Relaxed structures from a DFT study of these cases:
- a 2-atom Co cluster on bare Si(100), with buckled dimers (p(2×2))
- a single Co adatom on bare Si(100), with buckled dimers (p(2×2))
- a 3-atom Co cluster on bare Si(100), with buckled dimers (p(2×2))
- a 4-atom Co cluster on bare Si(100), with buckled dimers (p(2×2))
- a 5-atom Co cluster on bare Si(100), with buckled dimers (p(2×2))
- a 6-atom Co cluster on bare Si(100), with buckled dimers (p(2×2))

They can include metastable forms and reference structures, such as a clean host or a free molecule. Learned potentials proposed many of the starting structures, and made any amorphous part.

A slab (CoH16Si56, net moment 1 μB), relaxed in r2SCAN+rVV10 with the first 32 atoms held:
73
Lattice="10.8715 0 0 0 10.8715 0 0 0 27.7" pbc="T T F"
H 0.814 0.798 2.007
H 6.227 0.815 2
H 1.92 1.904 2.007
H 7.338 1.927 2
H 3.515 3.532 2.007
H 8.969 3.509 2
H 4.622 4.638 2.007
H 10.08 4.621 2
H 6.25 6.233 2.007
H 0.791 6.251 2
H 7.356 7.34 2.007
H 1.903 7.362 2
H 3.533 8.945 2
H 8.951 8.968 2.007
H 4.644 10.056 2
H 10.057 10.074 2.007
Si 0 0 2.928
Si 5.436 0 2.928
Si 2.718 2.718 2.928
Si 8.154 2.718 2.928
Si 0 5.436 2.928
Si 5.436 5.436 2.928
Si 2.718 8.154 2.928
Si 8.154 8.154 2.928
Si 4.077 1.359 4.287
Si 9.513 1.359 4.287
Si 1.359 4.077 4.287
Si 6.795 4.077 4.287
Si 4.077 6.795 4.287
Si 9.513 6.795 4.287
Si 1.359 9.513 4.287
Si 6.795 9.513 4.287
Si 8.137 0.027 5.642
Si 5.48 2.68 5.648
Si 10.829 2.755 5.649
Si 8.171 5.41 5.642
Si 0.057 8.108 5.646
Si 5.379 8.2 5.644
Si 2.711 5.445 5.657
Si 2.724 10.863 5.656
Si 1.335 1.378 6.921
Si 4.099 4.055 6.92
Si 6.756 6.79 6.869
Si 9.549 9.518 6.872
Si 6.812 1.352 7.105
Si 9.497 4.085 7.104
Si 1.386 6.775 7.116
Si 4.051 9.534 7.113
Si 8.147 8.157 8.105
Si 2.716 2.718 8.247
Si 10.852 0.011 8.254
Si 5.452 5.425 8.252
Si 5.42 0.027 8.511
Si 8.157 2.718 8.531
Si 0.015 5.409 8.514
Si 2.724 8.153 8.542
Si 9.433 6.914 9.61
Si 6.877 9.404 9.621
Si 9.681 1.383 9.793
Si 4.062 1.499 9.788
Si 1.38 3.942 9.791
Si 6.628 4.05 9.79
Si 4.259 6.798 9.784
Si 1.192 9.516 9.777
Si 1.991 0.71 10.528
Si 3.451 4.735 10.528
Si 7.442 6.064 10.624
Si 8.827 10.267 10.663
Si 5.86 7.823 11.19
Co 8.17 8.133 11.205
Si 10.437 8.525 11.17
Si 0.446 2.309 11.262
Si 4.992 3.13 11.261

A slab (CoH16Si56, net moment 1 μB), relaxed in r2SCAN+rVV10 with the first 32 atoms held:
73
Lattice="10.8715 0 0 0 10.8715 0 0 0 27.7" pbc="T T F"
H 0.814 0.798 2.007
H 6.227 0.815 2
H 1.92 1.904 2.007
H 7.338 1.927 2
H 3.515 3.532 2.007
H 8.969 3.509 2
H 4.622 4.638 2.007
H 10.08 4.621 2
H 6.25 6.233 2.007
H 0.791 6.251 2
H 7.356 7.34 2.007
H 1.903 7.362 2
H 3.533 8.945 2
H 8.951 8.968 2.007
H 4.644 10.056 2
H 10.057 10.074 2.007
Si 0 0 2.928
Si 5.436 0 2.928
Si 2.718 2.718 2.928
Si 8.154 2.718 2.928
Si 0 5.436 2.928
Si 5.436 5.436 2.928
Si 2.718 8.154 2.928
Si 8.154 8.154 2.928
Si 4.077 1.359 4.287
Si 9.513 1.359 4.287
Si 1.359 4.077 4.287
Si 6.795 4.077 4.287
Si 4.077 6.795 4.287
Si 9.513 6.795 4.287
Si 1.359 9.513 4.287
Si 6.795 9.513 4.287
Si 8.147 0.01 5.648
Si 5.478 2.693 5.633
Si 10.829 2.744 5.634
Si 2.718 5.449 5.639
Si 8.161 5.426 5.648
Si 2.718 10.859 5.639
Si 0.037 8.121 5.652
Si 5.399 8.187 5.652
Si 1.328 1.366 6.916
Si 4.108 4.071 6.915
Si 6.782 6.808 6.935
Si 9.527 9.5 6.935
Si 6.817 1.366 7.073
Si 9.49 4.071 7.073
Si 1.404 6.788 7.083
Si 4.032 9.52 7.083
Si 2.718 2.718 8.207
Si 8.155 8.153 8.243
Si 5.446 5.439 8.271
Si 10.862 10.869 8.271
Si 5.368 0.076 8.421
Si 0.067 5.362 8.421
Si 8.153 2.718 8.514
Si 2.717 8.155 8.533
Si 4.021 1.499 9.744
Si 1.415 3.937 9.743
Si 9.598 6.786 9.659
Si 6.713 9.523 9.653
Si 9.681 1.395 9.785
Si 6.625 4.041 9.785
Si 4.281 6.852 9.8
Si 1.152 9.454 9.801
Si 1.967 0.654 10.48
Si 3.469 4.781 10.482
Si 7.507 6.03 10.595
Co 8.153 8.154 10.593
Si 8.805 10.275 10.596
Si 0.483 2.3 11.217
Si 4.954 3.135 11.219
Si 5.892 7.839 11.268
Si 10.417 8.468 11.28

A slab (CoH16Si56), relaxed in rev-vdW-DF2 with the first 32 atoms held:
73
Lattice="10.8715 0 0 0 10.8715 0 0 0 27.7" pbc="T T F"
H 0.814 0.798 2.007
H 6.227 0.815 2
H 1.92 1.904 2.007
H 7.338 1.927 2
H 3.515 3.532 2.007
H 8.969 3.509 2
H 4.622 4.638 2.007
H 10.08 4.621 2
H 6.25 6.233 2.007
H 0.791 6.251 2
H 7.356 7.34 2.007
H 1.903 7.362 2
H 3.533 8.945 2
H 8.951 8.968 2.007
H 4.644 10.056 2
H 10.057 10.074 2.007
Si 0 0 2.928
Si 5.436 0 2.928
Si 2.718 2.718 2.928
Si 8.154 2.718 2.928
Si 0 5.436 2.928
Si 5.436 5.436 2.928
Si 2.718 8.154 2.928
Si 8.154 8.154 2.928
Si 4.077 1.359 4.287
Si 9.513 1.359 4.287
Si 1.359 4.077 4.287
Si 6.795 4.077 4.287
Si 4.077 6.795 4.287
Si 9.513 6.795 4.287
Si 1.359 9.513 4.287
Si 6.795 9.513 4.287
Si 5.476 2.692 5.647
Si 10.832 2.744 5.648
Si 2.719 5.447 5.647
Si 2.717 10.861 5.647
Si 8.148 0.007 5.657
Si 8.159 5.429 5.656
Si 0.03 8.122 5.664
Si 5.406 8.185 5.664
Si 1.329 1.364 6.942
Si 4.107 4.073 6.942
Si 6.794 6.814 6.964
Si 9.515 9.494 6.964
Si 6.822 1.364 7.088
Si 9.485 4.072 7.088
Si 1.403 6.787 7.09
Si 4.033 9.52 7.091
Si 2.718 2.719 8.244
Si 5.447 5.449 8.295
Si 8.155 8.154 8.298
Si 10.86 10.86 8.295
Si 5.372 0.07 8.447
Si 0.063 5.366 8.447
Si 8.153 2.718 8.54
Si 2.718 8.154 8.54
Si 9.684 6.829 9.744
Si 6.623 9.477 9.741
Si 9.669 1.374 9.804
Si 4.05 1.515 9.785
Si 1.385 3.921 9.784
Si 6.637 4.061 9.804
Si 4.274 6.864 9.821
Si 1.16 9.443 9.822
Si 1.978 0.66 10.515
Si 3.457 4.776 10.516
Co 8.153 8.153 10.598
Si 7.584 6.017 10.743
Si 8.723 10.289 10.743
Si 0.455 2.286 11.293
Si 4.98 3.15 11.294
Si 5.87 7.798 11.414
Si 10.438 8.508 11.417

A slab (Co2H16Si56, net moment 4 μB), relaxed in r2SCAN+rVV10 with the first 32 atoms held:
74
Lattice="10.8715 0 0 0 10.8715 0 0 0 27.7" pbc="T T F"
H 0.814 0.798 2.007
H 6.227 0.815 2
H 1.92 1.904 2.007
H 7.338 1.927 2
H 3.515 3.532 2.007
H 8.969 3.509 2
H 4.622 4.638 2.007
H 10.08 4.621 2
H 6.25 6.233 2.007
H 0.791 6.251 2
H 7.356 7.34 2.007
H 1.903 7.362 2
H 3.533 8.945 2
H 8.951 8.968 2.007
H 4.644 10.056 2
H 10.057 10.074 2.007
Si 0 0 2.928
Si 5.436 0 2.928
Si 2.718 2.718 2.928
Si 8.154 2.718 2.928
Si 0 5.436 2.928
Si 5.436 5.436 2.928
Si 2.718 8.154 2.928
Si 8.154 8.154 2.928
Si 4.077 1.359 4.287
Si 9.513 1.359 4.287
Si 1.359 4.077 4.287
Si 6.795 4.077 4.287
Si 4.077 6.795 4.287
Si 9.513 6.795 4.287
Si 1.359 9.513 4.287
Si 6.795 9.513 4.287
Si 5.483 2.68 5.641
Si 10.837 2.751 5.642
Si 8.158 5.432 5.647
Si 2.737 10.832 5.634
Si 8.142 0.017 5.655
Si 2.709 5.443 5.651
Si 0.04 8.134 5.657
Si 5.398 8.188 5.651
Si 1.343 1.337 6.873
Si 4.119 4.071 6.904
Si 6.772 6.812 6.926
Si 9.529 9.51 6.928
Si 6.8 1.344 7.102
Si 9.464 4.064 7.08
Si 1.377 6.777 7.097
Si 4.061 9.519 7.107
Si 2.748 2.651 8.141
Si 8.134 8.184 8.242
Si 10.862 0.034 8.26
Si 5.408 5.473 8.26
Si 10.777 5.482 8.444
Si 5.417 0.014 8.517
Si 8.107 2.745 8.523
Si 2.711 8.176 8.568
Si 1.451 3.915 9.538
Co 1.824 6.138 9.688
Si 9.623 1.411 9.774
Si 4.083 1.546 9.77
Si 6.604 4.103 9.786
Si 4.234 6.777 9.801
Si 9.475 6.967 9.771
Si 6.785 9.405 9.773
Si 1.197 9.547 9.801
Si 2.058 0.71 10.534
Si 7.414 6.158 10.514
Si 8.838 10.208 10.511
Si 3.307 4.928 10.972
Si 0.468 2.331 11.149
Si 5.866 7.759 11.231
Si 10.412 8.611 11.248
Si 4.968 3.184 11.266
Co 1.215 4.434 11.786

A slab (Co2H16Si56, net moment 2 μB), relaxed in r2SCAN+rVV10 with the first 32 atoms held:
74
Lattice="10.8715 0 0 0 10.8715 0 0 0 27.7" pbc="T T F"
H 0.814 0.798 2.007
H 6.227 0.815 2
H 1.92 1.904 2.007
H 7.338 1.927 2
H 3.515 3.532 2.007
H 8.969 3.509 2
H 4.622 4.638 2.007
H 10.08 4.621 2
H 6.25 6.233 2.007
H 0.791 6.251 2
H 7.356 7.34 2.007
H 1.903 7.362 2
H 3.533 8.945 2
H 8.951 8.968 2.007
H 4.644 10.056 2
H 10.057 10.074 2.007
Si 0 0 2.928
Si 5.436 0 2.928
Si 2.718 2.718 2.928
Si 8.154 2.718 2.928
Si 0 5.436 2.928
Si 5.436 5.436 2.928
Si 2.718 8.154 2.928
Si 8.154 8.154 2.928
Si 4.077 1.359 4.287
Si 9.513 1.359 4.287
Si 1.359 4.077 4.287
Si 6.795 4.077 4.287
Si 4.077 6.795 4.287
Si 9.513 6.795 4.287
Si 1.359 9.513 4.287
Si 6.795 9.513 4.287
Si 8.15 0.014 5.641
Si 5.483 2.677 5.634
Si 10.827 2.76 5.609
Si 2.716 5.443 5.646
Si 0.041 8.113 5.638
Si 2.727 10.866 5.635
Si 8.136 5.436 5.67
Si 5.367 8.21 5.652
Si 1.347 1.404 6.878
Si 4.136 4.079 6.902
Si 6.803 6.894 6.928
Si 9.556 9.52 6.899
Si 6.8 1.326 7.083
Si 9.571 4.092 7.101
Si 1.404 6.8 7.082
Si 4.041 9.552 7.108
Si 0.04 0.013 8.205
Si 2.725 2.749 8.177
Co 7.748 5.112 8.223
Si 5.45 5.436 8.272
Si 8.168 8.253 8.258
Si 5.418 0.016 8.511
Si 8.001 2.741 8.534
Si 10.836 5.57 8.491
Si 2.72 8.168 8.52
Co 9.948 3.563 9.358
Si 9.684 1.339 9.715
Si 4.021 1.519 9.723
Si 1.367 3.971 9.677
Si 4.254 6.844 9.77
Si 9.472 7.007 9.769
Si 6.751 9.388 9.791
Si 1.195 9.518 9.774
Si 6.662 3.976 9.996
Si 1.938 0.756 10.407
Si 3.365 4.823 10.508
Si 7.485 6.061 10.509
Si 8.791 10.234 10.523
Si 0.391 2.368 11.197
Si 4.835 3.163 11.248
Si 10.38 8.67 11.217
Si 5.896 7.703 11.256

A slab (Co2H16Si56), relaxed in r2SCAN+rVV10 with the first 32 atoms held:
74
Lattice="10.8715 0 0 0 10.8715 0 0 0 27.7" pbc="T T F"
H 0.814 0.798 2.007
H 6.227 0.815 2
H 1.92 1.904 2.007
H 7.338 1.927 2
H 3.515 3.532 2.007
H 8.969 3.509 2
H 4.622 4.638 2.007
H 10.08 4.621 2
H 6.25 6.233 2.007
H 0.791 6.251 2
H 7.356 7.34 2.007
H 1.903 7.362 2
H 3.533 8.945 2
H 8.951 8.968 2.007
H 4.644 10.056 2
H 10.057 10.074 2.007
Si 0 0 2.928
Si 5.436 0 2.928
Si 2.718 2.718 2.928
Si 8.154 2.718 2.928
Si 0 5.436 2.928
Si 5.436 5.436 2.928
Si 2.718 8.154 2.928
Si 8.154 8.154 2.928
Si 4.077 1.359 4.287
Si 9.513 1.359 4.287
Si 1.359 4.077 4.287
Si 6.795 4.077 4.287
Si 4.077 6.795 4.287
Si 9.513 6.795 4.287
Si 1.359 9.513 4.287
Si 6.795 9.513 4.287
Si 2.7 0.018 5.638
Si 2.724 5.44 5.635
Si 8.114 5.448 5.638
Si 0.046 8.111 5.643
Si 5.293 8.28 5.609
Si 5.5 2.676 5.656
Si 10.784 2.804 5.666
Si 8.167 10.862 5.651
Si 6.72 6.939 6.759
Si 1.244 1.337 6.892
Si 4.052 4.003 6.904
Si 9.503 9.427 6.932
Si 6.88 1.355 7.094
Si 1.452 6.821 7.068
Si 4.054 9.61 7.105
Si 9.476 4.175 7.151
Co 7.472 5.524 8.149
Si 2.665 2.638 8.173
Si 8.172 8.019 8.251
Si 0.003 10.777 8.26
Si 5.294 5.217 8.45
Si 8.323 2.566 8.545
Si 0.167 5.471 8.472
Si 2.788 8.194 8.505
Si 5.554 10.84 8.485
Co 9.249 4.517 9.439
Si 4.123 1.454 9.649
Si 1.457 3.926 9.717
Si 9.79 1.281 9.85
Si 7.039 4.006 9.841
Si 4.354 6.974 9.806
Si 9.719 6.962 9.774
Si 6.904 9.327 9.769
Si 1.303 9.526 9.784
Si 7.646 6.173 10.372
Si 2.078 0.741 10.488
Si 3.409 4.993 10.486
Si 5.001 3.382 10.647
Si 8.976 10.106 10.552
Si 0.54 2.322 11.27
Si 6.034 7.738 11.331
Si 10.577 8.567 11.279

A slab (Co2H16Si56, net moment 4 μB), relaxed in r2SCAN+rVV10 with the first 32 atoms held:
74
Lattice="10.8715 0 0 0 10.8715 0 0 0 27.7" pbc="T T F"
H 0.814 0.798 2.007
H 6.227 0.815 2
H 1.92 1.904 2.007
H 7.338 1.927 2
H 3.515 3.532 2.007
H 8.969 3.509 2
H 4.622 4.638 2.007
H 10.08 4.621 2
H 6.25 6.233 2.007
H 0.791 6.251 2
H 7.356 7.34 2.007
H 1.903 7.362 2
H 3.533 8.945 2
H 8.951 8.968 2.007
H 4.644 10.056 2
H 10.057 10.074 2.007
Si 0 0 2.928
Si 5.436 0 2.928
Si 2.718 2.718 2.928
Si 8.154 2.718 2.928
Si 0 5.436 2.928
Si 5.436 5.436 2.928
Si 2.718 8.154 2.928
Si 8.154 8.154 2.928
Si 4.077 1.359 4.287
Si 9.513 1.359 4.287
Si 1.359 4.077 4.287
Si 6.795 4.077 4.287
Si 4.077 6.795 4.287
Si 9.513 6.795 4.287
Si 1.359 9.513 4.287
Si 6.795 9.513 4.287
Si 5.475 2.679 5.636
Si 10.849 2.755 5.648
Si 8.157 5.442 5.643
Si 2.696 5.458 5.64
Si 0.046 8.108 5.641
Si 5.399 8.177 5.647
Si 2.712 10.869 5.643
Si 8.158 10.868 5.645
Si 1.334 1.366 6.946
Si 4.088 4.066 6.88
Si 6.788 6.82 6.946
Si 9.545 9.481 6.913
Si 6.817 1.337 7.06
Si 9.551 4.16 7.064
Si 1.374 6.781 7.109
Si 3.994 9.474 7.064
Si 2.745 2.735 8.227
Si 5.419 5.409 8.227
Si 8.161 8.175 8.262
Si 10.85 10.865 8.263
Si 8.242 2.763 8.413
Si 5.391 10.784 8.413
Si 0.016 5.483 8.56
Si 2.671 8.138 8.56
Co 6.891 1.261 9.639
Si 9.602 1.318 9.712
Si 4.072 1.434 9.7
Si 6.72 4.082 9.7
Si 6.836 9.424 9.712
Si 1.402 3.94 9.792
Si 4.215 6.752 9.792
Si 9.525 7.018 9.845
Si 1.136 9.5 9.845
Si 1.99 0.676 10.499
Si 7.478 6.165 10.499
Si 3.451 4.703 10.648
Si 0.408 2.26 11.146
Si 5.894 7.747 11.146
Si 8.352 10.673 11.065
Si 5.166 2.989 11.154
Si 10.207 8.819 11.318
Co 6.775 1.379 12.013

A slab (Co2H16Si56, net moment 4 μB), relaxed in r2SCAN+rVV10 with the first 32 atoms held:
74
Lattice="10.8715 0 0 0 10.8715 0 0 0 27.7" pbc="T T F"
H 0.814 0.798 2.007
H 6.227 0.815 2
H 1.92 1.904 2.007
H 7.338 1.927 2
H 3.515 3.532 2.007
H 8.969 3.509 2
H 4.622 4.638 2.007
H 10.08 4.621 2
H 6.25 6.233 2.007
H 0.791 6.251 2
H 7.356 7.34 2.007
H 1.903 7.362 2
H 3.533 8.945 2
H 8.951 8.968 2.007
H 4.644 10.056 2
H 10.057 10.074 2.007
Si 0 0 2.928
Si 5.436 0 2.928
Si 2.718 2.718 2.928
Si 8.154 2.718 2.928
Si 0 5.436 2.928
Si 5.436 5.436 2.928
Si 2.718 8.154 2.928
Si 8.154 8.154 2.928
Si 4.077 1.359 4.287
Si 9.513 1.359 4.287
Si 1.359 4.077 4.287
Si 6.795 4.077 4.287
Si 4.077 6.795 4.287
Si 9.513 6.795 4.287
Si 1.359 9.513 4.287
Si 6.795 9.513 4.287
Si 8.135 0.036 5.634
Si 5.475 2.682 5.645
Si 2.722 5.438 5.628
Si 8.167 5.422 5.645
Si 0.024 8.125 5.634
Si 5.388 8.197 5.64
Si 10.835 2.741 5.667
Si 2.733 10.855 5.654
Si 1.343 1.355 6.938
Si 4.096 4.056 6.914
Si 6.751 6.793 6.893
Si 9.513 9.52 6.888
Si 1.411 6.803 7.038
Si 6.811 1.355 7.105
Si 9.486 4.09 7.117
Si 4.073 9.534 7.112
Si 2.74 2.694 8.244
Si 5.447 5.405 8.243
Si 8.092 8.2 8.165
Si 0.003 10.827 8.26
Si 0.13 5.414 8.441
Si 2.737 8.132 8.501
Si 5.462 10.864 8.534
Si 8.135 2.667 8.597
Co 8.845 4.876 9.394
Si 9.6 7.062 9.473
Si 9.658 1.283 9.804
Si 4.112 1.51 9.79
Si 1.398 3.908 9.777
Si 6.62 4.116 9.811
Si 4.224 6.761 9.753
Si 6.784 9.312 9.803
Si 1.256 9.489 9.784
Si 2.055 0.697 10.507
Si 3.448 4.712 10.52
Si 8.832 10.111 10.562
Si 7.563 6.018 11.05
Si 0.452 2.25 11.216
Si 5.834 7.671 11.246
Si 10.441 8.532 11.18
Si 5.013 3.153 11.28
Co 9.671 6.299 11.564

A slab (Co2H16Si56, net moment 2 μB), relaxed in r2SCAN+rVV10 with the first 32 atoms held:
74
Lattice="10.8715 0 0 0 10.8715 0 0 0 27.7" pbc="T T F"
H 0.814 0.798 2.007
H 6.227 0.815 2
H 1.92 1.904 2.007
H 7.338 1.927 2
H 3.515 3.532 2.007
H 8.969 3.509 2
H 4.622 4.638 2.007
H 10.08 4.621 2
H 6.25 6.233 2.007
H 0.791 6.251 2
H 7.356 7.34 2.007
H 1.903 7.362 2
H 3.533 8.945 2
H 8.951 8.968 2.007
H 4.644 10.056 2
H 10.057 10.074 2.007
Si 0 0 2.928
Si 5.436 0 2.928
Si 2.718 2.718 2.928
Si 8.154 2.718 2.928
Si 0 5.436 2.928
Si 5.436 5.436 2.928
Si 2.718 8.154 2.928
Si 8.154 8.154 2.928
Si 4.077 1.359 4.287
Si 9.513 1.359 4.287
Si 1.359 4.077 4.287
Si 6.795 4.077 4.287
Si 4.077 6.795 4.287
Si 9.513 6.795 4.287
Si 1.359 9.513 4.287
Si 6.795 9.513 4.287
Si 8.142 0.012 5.648
Si 5.476 2.671 5.65
Si 10.839 2.755 5.631
Si 8.148 5.43 5.638
Si 2.703 5.451 5.636
Si 0.039 8.132 5.638
Si 5.394 8.194 5.65
Si 2.744 10.846 5.655
Si 1.343 1.368 6.899
Si 4.093 4.067 6.903
Si 6.761 6.803 6.924
Si 9.535 9.507 6.921
Si 6.819 1.34 7.109
Si 9.482 4.082 7.056
Si 1.395 6.812 7.072
Si 4.058 9.507 7.131
Si 0.024 0.002 8.245
Si 2.626 2.808 8.177
Si 5.394 5.446 8.248
Si 8.165 8.14 8.225
Si 10.805 5.511 8.398
Si 8.192 2.702 8.495
Si 5.495 10.817 8.519
Si 2.742 8.109 8.555
Si 6.709 4.109 9.691
Si 1.24 9.525 9.735
Si 9.678 1.335 9.778
Si 1.232 4.2 9.797
Si 4.18 6.668 9.834
Si 9.52 6.962 9.76
Si 6.821 9.311 9.765
Si 4.38 1.122 10.238
Co 2.748 2.68 10.289
Si 7.455 6.168 10.488
Si 8.872 10.136 10.48
Si 2.208 0.537 10.73
Si 4.916 3.253 10.951
Si 0.519 2.213 11.225
Si 3.193 4.954 11.209
Si 5.858 7.688 11.204
Si 10.468 8.601 11.2
Co 1.306 4.131 12.004

A slab (Co2H16Si56), relaxed in PBEsol with the first 32 atoms held:
74
Lattice="10.8715 0 0 0 10.8715 0 0 0 27.7" pbc="T T F"
H 0.814 0.798 2.007
H 6.227 0.815 2
H 1.92 1.904 2.007
H 7.338 1.927 2
H 3.515 3.532 2.007
H 8.969 3.509 2
H 4.622 4.638 2.007
H 10.08 4.621 2
H 6.25 6.233 2.007
H 0.791 6.251 2
H 7.356 7.34 2.007
H 1.903 7.362 2
H 3.533 8.945 2
H 8.951 8.968 2.007
H 4.644 10.056 2
H 10.057 10.074 2.007
Si 0 0 2.928
Si 5.436 0 2.928
Si 2.718 2.718 2.928
Si 8.154 2.718 2.928
Si 0 5.436 2.928
Si 5.436 5.436 2.928
Si 2.718 8.154 2.928
Si 8.154 8.154 2.928
Si 4.077 1.359 4.287
Si 9.513 1.359 4.287
Si 1.359 4.077 4.287
Si 6.795 4.077 4.287
Si 4.077 6.795 4.287
Si 9.513 6.795 4.287
Si 1.359 9.513 4.287
Si 6.795 9.513 4.287
Si 8.141 0.026 5.625
Si 5.448 2.693 5.609
Si 10.842 2.758 5.61
Si 2.697 5.46 5.64
Si 0.039 8.107 5.629
Si 2.744 10.861 5.615
Si 8.152 5.431 5.687
Si 5.407 8.145 5.696
Si 1.378 1.4 6.856
Si 4.092 4.073 6.883
Si 9.583 9.56 6.858
Si 6.735 1.318 7.019
Si 6.913 6.911 7.044
Si 9.622 4.147 7.07
Si 1.371 6.791 7.089
Si 4.045 9.528 7.06
Co 7.754 5.106 8.147
Si 2.692 2.768 8.193
Si 0.101 10.87 8.155
Si 8.021 2.737 8.323
Si 8.244 8.371 8.308
Si 5.477 5.157 8.41
Si 2.719 8.195 8.481
Si 5.404 10.869 8.458
Si 10.837 5.644 8.606
Co 9.808 3.711 9.328
Si 9.683 1.418 9.486
Si 4.326 6.893 9.648
Si 4.113 1.545 9.687
Si 1.318 4.018 9.684
Si 1.306 9.652 9.745
Si 6.751 9.469 9.813
Si 9.683 7.275 9.859
Si 7.481 4.016 10.23
Si 7.61 6.363 10.174
Si 1.934 0.967 10.323
Si 5.124 3.565 10.3
Si 8.827 10.338 10.394
Si 3.303 4.984 10.52
Si 0.248 2.434 11.149
Si 5.93 7.711 11.189
Si 10.5 8.942 11.316

A slab (Co2H16Si56, net moment 2 μB), relaxed in rev-vdW-DF2 with the first 32 atoms held:
74
Lattice="10.8715 0 0 0 10.8715 0 0 0 27.7" pbc="T T F"
H 0.814 0.798 2.007
H 6.227 0.815 2
H 1.92 1.904 2.007
H 7.338 1.927 2
H 3.515 3.532 2.007
H 8.969 3.509 2
H 4.622 4.638 2.007
H 10.08 4.621 2
H 6.25 6.233 2.007
H 0.791 6.251 2
H 7.356 7.34 2.007
H 1.903 7.362 2
H 3.533 8.945 2
H 8.951 8.968 2.007
H 4.644 10.056 2
H 10.057 10.074 2.007
Si 0 0 2.928
Si 5.436 0 2.928
Si 2.718 2.718 2.928
Si 8.154 2.718 2.928
Si 0 5.436 2.928
Si 5.436 5.436 2.928
Si 2.718 8.154 2.928
Si 8.154 8.154 2.928
Si 4.077 1.359 4.287
Si 9.513 1.359 4.287
Si 1.359 4.077 4.287
Si 6.795 4.077 4.287
Si 4.077 6.795 4.287
Si 9.513 6.795 4.287
Si 1.359 9.513 4.287
Si 6.795 9.513 4.287
Si 2.722 0.001 5.644
Si 5.48 2.677 5.642
Si 10.831 2.758 5.622
Si 0.039 8.113 5.648
Si 8.154 0.009 5.651
Si 2.721 5.438 5.658
Si 8.131 5.438 5.679
Si 5.365 8.211 5.666
Si 1.349 1.405 6.908
Si 4.141 4.075 6.931
Si 9.555 9.517 6.925
Si 6.805 6.895 6.953
Si 6.795 1.319 7.09
Si 9.573 4.109 7.1
Si 1.404 6.797 7.093
Si 4.033 9.554 7.119
Si 0.04 0.011 8.238
Si 2.726 2.751 8.22
Co 7.761 5.122 8.246
Si 5.463 5.42 8.311
Si 8.171 8.243 8.299
Si 5.415 0.011 8.532
Si 7.982 2.739 8.543
Si 10.844 5.586 8.534
Si 2.717 8.171 8.541
Co 9.917 3.595 9.335
Si 9.689 1.368 9.736
Si 1.343 3.972 9.713
Si 4.04 1.522 9.766
Si 4.261 6.852 9.791
Si 9.509 7.038 9.826
Si 6.742 9.384 9.829
Si 1.202 9.526 9.813
Si 6.706 3.961 10.068
Si 1.94 0.778 10.454
Si 3.341 4.839 10.545
Si 7.517 6.068 10.528
Si 8.785 10.26 10.554
Si 0.358 2.395 11.278
Si 4.838 3.176 11.302
Si 5.896 7.695 11.319
Si 10.394 8.702 11.31

A slab (Co2H16Si56, net moment 1.1 μB), relaxed in PBEsol with the first 32 atoms held:
74
Lattice="10.8715 0 0 0 10.8715 0 0 0 27.7" pbc="T T F"
H 0.814 0.798 2.007
H 6.227 0.815 2
H 1.92 1.904 2.007
H 7.338 1.927 2
H 3.515 3.532 2.007
H 8.969 3.509 2
H 4.622 4.638 2.007
H 10.08 4.621 2
H 6.25 6.233 2.007
H 0.791 6.251 2
H 7.356 7.34 2.007
H 1.903 7.362 2
H 3.533 8.945 2
H 8.951 8.968 2.007
H 4.644 10.056 2
H 10.057 10.074 2.007
Si 0 0 2.928
Si 5.436 0 2.928
Si 2.718 2.718 2.928
Si 8.154 2.718 2.928
Si 0 5.436 2.928
Si 5.436 5.436 2.928
Si 2.718 8.154 2.928
Si 8.154 8.154 2.928
Si 4.077 1.359 4.287
Si 9.513 1.359 4.287
Si 1.359 4.077 4.287
Si 6.795 4.077 4.287
Si 4.077 6.795 4.287
Si 9.513 6.795 4.287
Si 1.359 9.513 4.287
Si 6.795 9.513 4.287
Si 8.13 0.046 5.621
Si 5.475 2.683 5.65
Si 2.721 5.437 5.631
Si 8.172 5.423 5.627
Si 0.028 8.119 5.642
Si 5.378 8.201 5.632
Si 10.834 2.737 5.67
Si 2.73 10.859 5.653
Si 4.092 4.056 6.924
Si 6.747 6.785 6.862
Si 9.527 9.552 6.868
Si 1.35 1.357 6.95
Si 6.821 1.357 7.1
Si 9.478 4.097 7.09
Si 1.404 6.786 7.056
Si 4.064 9.536 7.105
Si 8.036 8.271 8.092
Si 5.453 5.423 8.232
Si 2.751 2.689 8.261
Si 0.012 10.824 8.273
Si 0.145 5.327 8.435
Si 2.735 8.13 8.507
Si 5.458 10.866 8.518
Si 8.177 2.669 8.569
Si 9.588 7.036 9.241
Co 8.901 4.806 9.396
Si 6.667 4.083 9.733
Si 4.244 6.771 9.748
Si 9.688 1.307 9.802
Si 4.141 1.514 9.793
Si 1.404 3.877 9.813
Si 6.775 9.324 9.786
Si 1.231 9.456 9.789
Si 2.045 0.7 10.441
Si 3.488 4.686 10.448
Si 8.857 10.108 10.46
Si 7.596 6.147 10.675
Si 10.358 8.46 11.134
Co 9.679 6.3 11.236
Si 5.878 7.657 11.242
Si 0.466 2.23 11.266
Si 5.069 3.176 11.266
